Relaxed surfaces of TiAu12 (Im-3)

Miller indices refer to the conventional cell with roughly a = 7.7 Å. A slab's termination, or an adsorbate's site, needn't be the most stable one. Unless it was free, the lattice is the bulk crystal's, which may come from another functional.

A (110) slab (24 Au and 2 Ti atoms), relaxed in r2SCAN:
26
Lattice="6.7009 0 0 -2.2336 6.3177 0 0 0 25.5576" pbc="T T F"
Au -1.747 5.974 7.501
Au -0.52 2.142 8.392
Au 2.274 6.093 8.392
Au 2.242 1.379 8.948
Au 3.915 3.745 8.948
Au -0.001 4.739 9.317
Ti -2.227 6.313 10.026
Au 4.478 1.572 10.712
Au 0.61 2.522 11.041
Au 2.293 4.902 11.041
Au 2.198 0.165 11.726
Au 5.045 4.191 11.726
Au 6.107 0.42 12.701
Au 2.828 2.739 12.857
Au 0.036 2.994 13.831
Au 1.656 5.286 13.831
Au 1.623 0.637 14.516
Au 4.408 4.575 14.516
Au 4.457 1.587 14.846
Ti 2.227 3.164 15.531
Au 0.001 4.737 16.241
Au -0.008 1.78 16.61
Au 2.786 5.732 16.61
Au 2.753 1.016 17.166
Au 4.427 3.383 17.166
Au 1.747 3.503 18.057

A (310) slab (60 Au and 5 Ti atoms), relaxed in r2SCAN:
65
Lattice="7.7375 0 0 -3.8688 12.2341 0 0 0 25.6554" pbc="T T F"
Au -1.517 8.558 7.64
Au 1.516 8.562 7.641
Au 0.001 0.405 7.738
Au 3.868 4.243 7.655
Au 3.868 7.109 7.695
Au 2.47 1.767 7.819
Au 5.273 1.773 7.818
Au -1.433 5.773 8.032
Au 1.434 5.775 8.03
Au 0.004 3.293 8.102
Ti 3.868 9.882 8.093
Au -1.47 11.246 8.202
Au 1.47 11.251 8.194
Au 2.357 3.648 9.913
Au 5.382 3.648 9.915
Au 0.003 7.679 9.896
Ti 0.001 4.988 10.27
Au -2.471 9.063 10.304
Au 2.485 9.061 10.307
Au 3.87 11.553 10.297
Au 2.468 0.761 10.529
Au 5.27 0.762 10.529
Au 0.005 10.488 10.659
Au 0.001 2.196 10.83
Au 2.421 6.325 10.816
Au 5.319 6.324 10.816
Au 3.87 2.746 12.216
Au -0.002 6.704 12.52
Au -2.348 10.855 12.512
Au 2.348 10.856 12.511
Au 1.415 4.169 12.551
Au 6.331 4.169 12.554
Ti 3.869 0 12.828
Au 1.52 1.378 13.144
Au 6.217 1.379 13.144
Au 3.871 5.53 13.135
Au -2.462 8.065 13.102
Au 2.454 8.065 13.104
Au -0.001 9.489 13.44
Au -1.45 5.91 14.84
Au 1.448 5.909 14.839
Au 3.868 10.038 14.826
Au 3.864 1.746 14.997
Au -1.402 11.472 15.127
Au 1.401 11.473 15.126
Au 1.384 3.173 15.348
Au -0.001 0.682 15.359
Au 6.34 3.171 15.351
Ti 3.868 7.246 15.385
Au -1.514 8.586 15.741
Au 1.512 8.587 15.742
Au 3.866 4.555 15.76
Au 2.399 0.983 17.461
Au 5.338 0.988 17.453
Ti 0.001 2.353 17.563
Au 2.435 6.459 17.625
Au 5.302 6.462 17.623
Au 3.865 8.941 17.553
Au -1.404 10.462 17.837
Au 1.399 10.467 17.836
Au 3.867 11.829 17.917
Au 2.353 3.672 18.015
Au 5.386 3.676 18.016
Au 0.001 5.125 17.961
Au 0.001 7.991 18

A (100) slab (36 Au and 3 Ti atoms), relaxed in r2SCAN:
39
Lattice="7.7375 0 0 0 7.7375 0 0 0 25.3855" pbc="T T F"
Au 0 1.405 7.541
Au 0 6.333 7.541
Au 1.44 3.869 7.601
Au 6.297 3.869 7.601
Au 2.5 1.46 8.628
Au 5.238 1.46 8.628
Au 2.5 6.278 8.628
Au 5.238 6.278 8.628
Ti 3.869 3.869 8.762
Au 0 1.423 10.343
Au 0 6.315 10.343
Au 1.483 3.869 10.402
Au 6.255 3.869 10.402
Au 3.869 2.434 11.098
Au 3.869 5.303 11.098
Au 2.4 0 11.176
Au 5.337 0 11.176
Ti 0 0 12.693
Au 1.495 2.282 12.693
Au 6.242 2.282 12.693
Au 1.495 5.456 12.693
Au 6.242 5.456 12.693
Au 2.4 0 14.209
Au 5.337 0 14.209
Au 3.869 2.434 14.287
Au 3.869 5.303 14.287
Au 0 1.423 15.043
Au 1.483 3.869 14.984
Au 6.255 3.869 14.984
Au 0 6.315 15.043
Ti 3.869 3.869 16.623
Au 2.5 1.46 16.758
Au 5.238 1.46 16.758
Au 2.5 6.278 16.758
Au 5.238 6.278 16.758
Au 0 1.405 17.845
Au 1.44 3.869 17.785
Au 6.297 3.869 17.785
Au 0 6.333 17.845

A (111) slab (60 Au and 5 Ti atoms), relaxed in r2SCAN:
65
Lattice="10.9425 0 0 5.4713 9.4765 0 0 0 24.7672" pbc="T T F"
Au 12.029 3.889 7.507
Au 8.296 6.591 7.507
Au 12.502 8.473 7.507
Au 10.453 1.569 7.83
Au 15.3 8.268 7.83
Au 7.074 9.116 7.83
Au 6.009 1.602 7.896
Au 3.854 3.471 7.896
Au 6.55 4.403 7.896
Au 9.31 4.082 8.031
Au 13.694 6.022 8.031
Ti 10.943 6.318 8.045
Au 9.823 8.849 8.031
Au 8.248 0.519 9.527
Au 1.797 2.075 9.527
Au 6.37 6.883 9.527
Ti 0 0 9.995
Au 4.49 1.746 10.212
Au 7.185 3.015 10.212
Au 4.739 4.715 10.212
Au 11.648 4.808 10.218
Au 9.282 6.462 10.218
Au 11.898 7.684 10.218
Au 9.958 2.59 10.589
Au 14.663 7.329 10.589
Au 8.207 9.034 10.589
Au 6.494 0.594 11.862
Au 2.739 3.556 11.862
Au 7.181 5.327 11.862
Au 9.259 0.162 12.229
Au 0.982 1.377 12.229
Au 6.173 7.937 12.229
Ti 5.471 3.159 12.384
Au 9.96 4.941 12.539
Au 12.626 6.155 12.539
Au 10.241 7.857 12.539
Au 3.762 0.991 12.905
Au 8.203 2.762 12.905
Au 4.449 5.723 12.905
Au 11.927 3.727 14.178
Au 8.207 6.76 14.178
Au 12.693 8.466 14.178
Au 10.237 1.51 14.549
Au 15.459 8.111 14.549
Au 7.132 9.332 14.549
Au 6.204 1.603 14.555
Au 3.757 3.302 14.555
Au 6.453 4.571 14.555
Ti 10.943 6.318 14.772
Au 9.146 4.243 15.241
Au 13.638 5.799 15.241
Au 10.044 8.911 15.241
Ti 0 0 16.722
Au 8.191 0.296 16.737
Au 1.632 2.235 16.737
Au 6.591 6.945 16.737
Au 4.392 1.915 16.871
Au 7.088 2.847 16.871
Au 4.933 4.715 16.871
Au 11.432 4.749 16.937
Au 9.339 6.678 16.937
Au 12.056 7.526 16.937
Au 9.856 2.428 17.26
Au 14.854 7.321 17.26
Au 8.118 9.203 17.26
